Relaxed structures: Pmc21 AlGaN2(010) [wurtzite (10-10)] on Fm-3m ScN(100)

3 cells of AlGaN2(010) on 5 of ScN(100), with [100] along [011]; the film is strained by +4.3% and +1.4% in the plane and −1.3% along its normal. The learned potential PET-MAD placed the film on the substrate, for up to three pairs of terminations. DFT then relaxed up to 6 Å on each side of the interface, with the rest of the substrate held and the rest of the film rigid, and the same atoms of each slab alone.

The interface (24 Al, 24 Ga, 98 N and 50 Sc atoms), relaxed in r2SCAN+rVV10:
196
Lattice="3.1844 0 0 0 15.9219 0 0 0 56" pbc="T T F"
N 0 -0.002 7.072
Sc 1.592 1.591 7.099
N 0 3.183 7.072
Sc 1.592 4.775 7.099
N 0 6.367 7.072
Sc 1.592 7.96 7.099
N 0 9.552 7.072
Sc 1.592 11.144 7.099
N 0 12.736 7.072
Sc 1.592 14.328 7.099
Sc 0.003 0 9.272
N 1.591 1.591 9.257
Sc 0.003 3.185 9.272
N 1.591 4.775 9.257
Sc 0.003 6.369 9.272
N 1.591 7.96 9.257
Sc 0.003 9.553 9.272
N 1.591 11.144 9.257
Sc 0.003 12.738 9.272
N 1.591 14.328 9.257
N 0 0 11.492
Sc 1.592 1.592 11.492
N 0 3.184 11.492
Sc 1.592 4.777 11.492
N 0 6.369 11.492
Sc 1.592 7.961 11.492
N 0 9.553 11.492
Sc 1.592 11.145 11.492
N 0 12.738 11.492
Sc 1.592 14.33 11.492
Sc 0 0 13.743
N 1.592 1.592 13.743
Sc 0 3.184 13.743
N 1.592 4.777 13.743
Sc 0 6.369 13.743
N 1.592 7.961 13.743
Sc 0 9.553 13.743
N 1.592 11.145 13.743
Sc 0 12.738 13.743
N 1.592 14.33 13.743
N 0 0 15.995
Sc 1.592 1.592 15.995
N 0 3.184 15.995
Sc 1.592 4.777 15.995
N 0 6.369 15.995
Sc 1.592 7.961 15.995
N 0 9.553 15.995
Sc 1.592 11.145 15.995
N 0 12.738 15.995
Sc 1.592 14.33 15.995
Sc 0 0 18.247
N 1.592 1.592 18.247
Sc 0 3.184 18.247
N 1.592 4.777 18.247
Sc 0 6.369 18.247
N 1.592 7.961 18.247
Sc 0 9.553 18.247
N 1.592 11.145 18.247
Sc 0 12.738 18.247
N 1.592 14.33 18.247
N 0 0 20.498
Sc 1.592 1.592 20.498
N 0 3.184 20.498
Sc 1.592 4.777 20.498
N 0 6.369 20.498
Sc 1.592 7.961 20.498
N 0 9.553 20.498
Sc 1.592 11.145 20.498
N 0 12.738 20.498
Sc 1.592 14.33 20.498
N 1.593 1.602 22.716
Sc 3.182 3.194 22.721
N 1.583 4.775 22.741
Sc 3.172 6.37 22.732
N 1.586 7.965 22.719
N 1.597 14.316 22.726
Sc 0.003 15.917 22.723
Sc 3.178 9.573 22.753
N 1.587 11.147 22.772
Sc 0.003 12.715 22.752
N 0.005 0.015 24.91
Sc 1.601 1.64 24.932
Sc 1.575 7.985 24.936
Sc 1.611 14.288 24.948
N 0.004 3.206 24.991
Sc 1.56 4.755 24.979
N 3.158 6.333 24.955
N 3.177 9.572 25.016
Sc 1.562 11.142 25.102
N 0.017 12.717 25.054
Sc 3.164 0.032 26.988
N 1.601 7.89 27.016
N 1.614 1.563 27.11
Sc 3.107 6.402 27.085
N 1.648 14.421 27.072
Sc 0.019 9.357 27.311
Sc 0.105 3.086 27.371
N 1.479 4.863 27.353
Sc 0.121 12.913 27.399
N 1.388 11.119 27.51
Ga 0.99 5.058 29.402
N 0.677 8.759 29.505
Ga 0.94 10.677 29.511
N 0.691 3.15 29.552
N 0.686 13.745 29.633
Ga 0.838 15.603 29.782
N 2.508 5.984 30.203
Al 2.3 8.019 30.224
Al 2.298 2.548 30.336
N 2.407 0.574 30.391
N 2.48 11.319 30.436
Al 2.304 13.182 30.453
Al 2.419 5.266 32.046
N 2.348 3.299 32.094
N 2.346 8.581 32.087
Al 2.406 10.51 32.141
N 2.34 13.929 32.194
Al 2.378 15.844 32.229
N 0.815 5.864 32.929
N 0.783 0.594 32.982
Ga 0.761 2.635 33.002
Ga 0.764 7.887 32.983
N 0.806 11.168 32.981
Ga 0.756 13.169 33.043
Ga 0.772 5.235 34.822
Ga 0.772 10.543 34.822
Ga 0.772 15.85 34.822
N 0.774 3.216 34.861
N 0.774 8.524 34.861
N 0.774 13.831 34.861
N 2.364 0.628 35.732
Al 2.366 2.576 35.703
N 2.364 5.936 35.732
Al 2.366 7.883 35.703
N 2.364 11.243 35.732
Al 2.366 13.191 35.703
N 2.366 3.283 37.46
Al 2.364 5.231 37.49
N 2.366 8.59 37.46
Al 2.364 10.538 37.49
N 2.366 13.897 37.46
Al 2.364 15.845 37.49
N 0.772 0.564 38.332
N 0.772 5.871 38.332
N 0.772 11.179 38.332
Ga 0.774 2.583 38.371
Ga 0.774 7.89 38.371
Ga 0.774 13.197 38.371
N 0.774 3.216 40.225
Ga 0.772 5.235 40.186
N 0.774 8.524 40.225
Ga 0.772 10.543 40.186
N 0.774 13.831 40.225
Ga 0.772 15.85 40.186
N 2.364 0.628 41.096
Al 2.366 2.576 41.067
N 2.364 5.936 41.096
Al 2.366 7.883 41.067
N 2.364 11.243 41.096
Al 2.366 13.191 41.067
N 2.366 3.283 42.824
N 2.366 8.59 42.824
N 2.366 13.897 42.824
Al 2.364 5.231 42.854
Al 2.364 10.538 42.854
Al 2.364 15.845 42.854
N 0.772 0.564 43.696
Ga 0.774 2.583 43.735
N 0.772 5.871 43.696
Ga 0.774 7.89 43.735
N 0.772 11.179 43.696
Ga 0.774 13.197 43.735
N 0.772 3.227 45.592
Ga 0.772 5.257 45.558
N 0.772 8.534 45.592
Ga 0.772 10.564 45.558
N 0.772 13.841 45.592
Ga 0.772 15.871 45.558
N 2.364 0.638 46.446
Al 2.365 2.569 46.381
N 2.364 5.945 46.446
Al 2.365 7.876 46.381
N 2.364 11.252 46.446
Al 2.365 13.184 46.381
N 2.364 3.305 48.21
N 2.364 8.613 48.21
N 2.364 13.92 48.21
Al 2.366 5.26 48.285
Al 2.366 10.568 48.285
Al 2.366 15.875 48.285
Ga 0.771 2.403 48.804
Ga 0.771 7.71 48.804
Ga 0.771 13.017 48.804
N 0.773 0.588 48.984
N 0.773 5.896 48.984
N 0.773 11.203 48.984

The strained slab of Pmc21 AlGaN2(010) [wurtzite (10-10)] alone (24 Al, 24 Ga and 48 N atoms), relaxed in r2SCAN+rVV10:
96
Lattice="3.1844 0 0 0 15.9219 0 0 0 33.6" pbc="T T F"
N 0.742 3.274 7.097
N 0.742 8.582 7.097
N 0.742 13.889 7.097
Ga 0.742 5.086 7.268
Ga 0.742 10.394 7.268
Ga 0.742 15.701 7.267
Al 2.334 2.635 7.787
Al 2.334 7.942 7.787
Al 2.334 13.25 7.787
N 2.334 0.678 7.866
N 2.334 5.985 7.866
N 2.334 11.293 7.866
N 2.334 3.308 9.636
N 2.334 8.615 9.636
N 2.334 13.922 9.636
Al 2.334 5.242 9.69
Al 2.334 10.549 9.69
Al 2.334 15.856 9.69
N 0.742 0.586 10.489
Ga 0.742 2.616 10.518
N 0.742 5.893 10.489
Ga 0.742 7.923 10.518
N 0.742 11.201 10.489
Ga 0.742 13.23 10.518
Ga 0.742 5.252 12.345
Ga 0.742 10.559 12.345
Ga 0.742 15.866 12.345
N 0.743 3.233 12.384
N 0.743 8.54 12.384
N 0.743 13.847 12.384
Al 2.336 2.592 13.226
Al 2.336 7.9 13.226
Al 2.336 13.207 13.226
N 2.334 0.645 13.255
N 2.334 5.952 13.255
N 2.334 11.259 13.255
N 2.335 3.299 14.983
Al 2.334 5.247 15.012
N 2.335 8.607 14.983
Al 2.334 10.554 15.012
N 2.335 13.914 14.983
Al 2.334 15.862 15.012
N 0.741 0.581 15.854
Ga 0.743 2.599 15.894
N 0.741 5.888 15.854
Ga 0.743 7.906 15.894
N 0.741 11.195 15.854
Ga 0.743 13.213 15.894
N 0.743 3.233 17.748
Ga 0.742 5.252 17.708
N 0.743 8.54 17.748
Ga 0.742 10.559 17.708
N 0.743 13.847 17.748
Ga 0.742 15.866 17.708
N 2.334 0.645 18.619
Al 2.336 2.592 18.59
N 2.334 5.952 18.619
Al 2.336 7.9 18.59
N 2.334 11.259 18.619
Al 2.336 13.207 18.59
N 2.335 3.299 20.346
N 2.335 8.607 20.346
N 2.335 13.914 20.346
Al 2.334 5.247 20.376
Al 2.334 10.554 20.376
Al 2.334 15.862 20.376
N 0.741 0.581 21.218
N 0.741 5.888 21.218
N 0.741 11.195 21.218
Ga 0.743 2.599 21.258
Ga 0.743 7.906 21.258
Ga 0.743 13.213 21.258
N 0.742 3.243 23.114
Ga 0.741 5.273 23.08
N 0.742 8.55 23.114
Ga 0.741 10.581 23.08
N 0.742 13.857 23.114
Ga 0.741 15.888 23.08
Al 2.334 2.585 23.904
Al 2.334 7.893 23.904
Al 2.334 13.2 23.904
N 2.333 0.654 23.969
N 2.333 5.961 23.969
N 2.333 11.269 23.969
N 2.333 3.322 25.733
N 2.333 8.629 25.733
N 2.333 13.936 25.733
Al 2.335 5.277 25.808
Al 2.335 10.584 25.808
Al 2.335 15.891 25.808
Ga 0.741 2.419 26.327
Ga 0.741 7.726 26.327
Ga 0.741 13.034 26.327
N 0.742 0.605 26.506
N 0.742 5.912 26.506
N 0.742 11.219 26.506
